Relaxed surfaces of N21Ti24Ge5 (P-3m1)

Miller indices refer to the conventional cell with roughly a = 3.0 Å, c = 68.3 Å. A slab's termination, or an adsorbate's site, needn't be the most stable one. Unless it was free, the lattice is the bulk crystal's, which may come from another functional.

A (0001) slab (5 Ge, 21 N and 24 Ti atoms), relaxed in PBEsol with the first 45 atoms held:
50
Lattice="2.9743 0 0 -1.4871 2.5758 0 0 0 80.4657" pbc="T T F"
Ti 1.487 0.859 12.108
N 0 1.717 13.234
Ti 0 0 14.445
N 1.487 0.859 15.674
Ti 0 1.717 16.918
N 0 0 18.103
Ti 1.487 0.859 19.293
N 0 1.717 20.535
Ti 0 0 21.766
N 1.487 0.859 22.967
Ti 0 1.717 24.098
Ge 0 0 26.191
Ti 0 1.717 28.281
N 1.487 0.859 29.412
Ti 0 0 30.618
N 0 1.717 31.846
Ti 1.487 0.859 33.08
N 0 0 34.277
Ti 0 1.717 35.475
N 1.487 0.859 36.7
Ti 0 0 37.926
N 0 1.717 39.126
Ti 1.487 0.859 40.327
N 0 0 41.551
Ti 0 1.717 42.776
N 1.487 0.859 43.977
Ti 0 0 45.177
N 0 1.717 46.403
Ti 1.487 0.859 47.628
N 0 0 48.826
Ti 0 1.717 50.023
N 1.487 0.859 51.257
Ti 0 0 52.485
N 0 1.717 53.691
Ti 1.487 0.859 54.822
Ge 0 0 56.912
Ti 1.487 0.859 59.005
N 0 1.717 60.136
Ti 0 0 61.337
N 1.487 0.859 62.568
Ti 0 1.717 63.81
N 0 0 65
Ti 1.487 0.859 66.185
N 0 1.717 67.429
Ti 0 0 68.658
Ge 0 0 7.511
Ge 0 0 10.027
N 1.487 0.859 69.874
Ti 0 1.717 70.985
Ge 0 0 73.246

A (10-10) slab (20 Ge, 84 N and 96 Ti atoms), relaxed in PBEsol:
200
Lattice="2.9743 0 0 0 68.4028 0 0 0 27.5789" pbc="T T F"
Ge 0 52.916 7.665
Ti 0 48.514 7.887
Ti 0 57.315 7.876
N 1.487 39.876 8.543
N 1.487 47.347 8.504
Ti 1.487 54.939 8.549
N 1.487 58.485 8.489
Ti 1.487 50.896 8.553
Ti 1.487 43.67 8.661
Ti 1.487 62.176 8.653
N 0 2.442 9.206
Ti 0 38.927 9.172
N 0 42.516 9.248
N 0 63.369 9.198
Ti 0 67.043 9.328
Ti 0 46.189 9.411
N 0 49.778 9.436
N 0 56.056 9.431
Ti 0 59.637 9.393
Ge 1.487 31.794 9.811
Ti 1.487 3.416 9.886
N 1.487 7.402 9.9
N 1.487 23.546 9.873
Ti 1.487 27.357 9.924
Ge 1.487 36.752 9.859
N 1.487 68.215 9.895
Ti 1.487 41.22 10.013
Ti 1.487 64.512 10.107
N 1.487 44.887 10.19
Ge 1.487 52.919 10.237
N 1.487 60.948 10.17
Ti 1.487 48.566 10.313
Ti 1.487 57.27 10.305
Ge 1.487 34.266 10.419
N 0 26.196 10.536
Ti 0 1.105 10.628
N 0 4.793 10.648
Ti 0 8.393 10.604
N 0 12.349 10.591
N 0 18.594 10.588
Ti 0 22.556 10.57
Ti 0 29.762 10.656
N 0 39.983 10.896
N 0 65.85 10.862
Ti 0 62.173 11.05
Ti 0 43.683 11.079
N 0 47.289 11.131
N 0 58.556 11.119
Ti 1.487 6.046 11.245
Ti 1.487 13.285 11.233
Ti 1.487 17.658 11.232
Ti 0 50.841 11.19
Ti 0 54.998 11.183
N 1.487 21.215 11.346
Ti 1.487 24.879 11.264
N 1.487 9.728 11.364
N 1.487 28.581 11.486
N 1.487 2.366 11.553
Ti 1.487 67.09 11.748
Ti 1.487 38.835 11.763
N 1.487 42.4 11.844
N 1.487 63.453 11.838
Ti 1.487 46.017 11.939
Ti 1.487 59.825 11.914
Ti 0 10.985 12.028
Ge 0 15.472 12.002
Ti 0 19.968 12.012
N 1.487 56.115 12.046
N 1.487 49.726 12.051
N 0 7.283 12.239
N 0 23.652 12.213
Ti 0 3.64 12.425
Ti 0 27.333 12.352
Ge 0 31.673 12.418
Ge 0 36.779 12.53
N 0 68.362 12.499
Ge 0 34.232 12.606
Ti 0 64.732 12.616
Ti 0 41.164 12.659
N 0 44.819 12.796
N 0 61.025 12.769
N 1.487 18.722 12.948
Ti 0 48.495 12.896
Ge 0 52.925 12.918
Ti 0 57.364 12.891
N 1.487 12.229 12.953
Ti 1.487 8.561 13.121
Ti 1.487 22.402 13.094
N 1.487 26.062 13.142
N 1.487 4.878 13.168
Ti 1.487 1.202 13.297
Ti 1.487 29.595 13.263
N 1.487 39.933 13.47
N 1.487 65.945 13.467
Ti 1.487 43.595 13.624
Ti 1.487 62.289 13.602
N 1.487 47.254 13.715
N 1.487 58.595 13.695
Ti 0 13.407 13.824
Ti 0 17.545 13.819
Ti 1.487 50.858 13.76
Ti 1.487 54.995 13.754
N 0 9.808 13.883
N 0 21.148 13.864
Ti 0 6.114 13.976
Ti 0 24.808 13.955
N 0 2.458 14.112
N 0 28.47 14.108
Ti 0 38.808 14.316
Ti 0 67.201 14.282
N 0 42.341 14.437
N 0 63.525 14.411
Ti 0 46.001 14.485
Ti 0 59.842 14.457
N 0 49.68 14.631
N 0 56.174 14.626
Ti 1.487 11.039 14.688
Ge 1.487 15.478 14.661
Ti 1.487 19.907 14.683
N 1.487 7.378 14.81
N 1.487 23.583 14.783
Ti 1.487 27.239 14.92
Ti 1.487 3.671 14.963
Ge 1.487 31.624 15.049
Ge 1.487 34.171 14.972
N 1.487 0.041 15.08
Ge 1.487 36.73 15.161
Ti 1.487 41.07 15.227
Ti 1.487 64.763 15.154
N 1.487 61.12 15.339
N 1.487 44.751 15.366
N 0 12.288 15.533
N 0 18.677 15.528
Ti 0 22.386 15.64
Ti 1.487 48.435 15.567
Ge 1.487 52.931 15.577
Ti 1.487 57.417 15.551
N 0 4.95 15.741
Ti 0 8.578 15.665
N 0 26.003 15.735
Ti 0 1.313 15.831
Ti 0 29.568 15.816
N 0 66.036 16.026
N 0 39.822 16.093
N 0 47.188 16.233
N 0 58.675 16.215
Ti 0 43.523 16.315
Ti 0 50.745 16.346
Ti 0 55.117 16.346
Ti 0 62.357 16.334
Ti 1.487 13.405 16.396
Ti 1.487 17.562 16.388
N 1.487 21.114 16.448
Ti 1.487 6.23 16.529
N 1.487 9.847 16.46
Ti 1.487 24.72 16.5
N 1.487 2.552 16.717
N 1.487 28.42 16.683
Ti 1.487 38.641 16.922
N 1.487 63.61 16.93
N 1.487 42.207 17.043
Ti 1.487 45.847 17.009
N 1.487 49.809 16.991
N 1.487 56.053 16.988
Ti 1.487 60.01 16.975
Ti 1.487 67.298 16.951
Ge 0 34.137 17.16
Ti 0 11.133 17.274
Ge 0 15.483 17.342
Ti 0 19.836 17.266
N 0 7.455 17.409
N 0 23.516 17.389
Ti 0 3.891 17.472
Ti 0 27.183 17.565
N 0 0.188 17.684
Ge 0 31.651 17.72
Ti 0 41.046 17.655
N 0 44.857 17.706
N 0 61.001 17.679
Ti 0 64.987 17.693
Ge 0 36.609 17.768
N 1.487 12.347 18.148
N 1.487 18.625 18.143
Ti 1.487 8.765 18.186
Ti 1.487 22.214 18.168
Ti 1.487 1.359 18.25
N 1.487 25.887 18.331
N 1.487 5.033 18.381
Ti 1.487 29.476 18.407
N 1.487 65.961 18.373
Ti 0 6.227 18.926
Ti 0 24.733 18.918
Ti 0 13.464 19.03
Ti 0 17.507 19.026
N 0 28.527 19.036
N 0 9.917 19.09
N 0 21.056 19.075
Ti 1.487 11.088 19.703
Ti 1.487 19.889 19.691
Ge 1.487 15.487 19.914
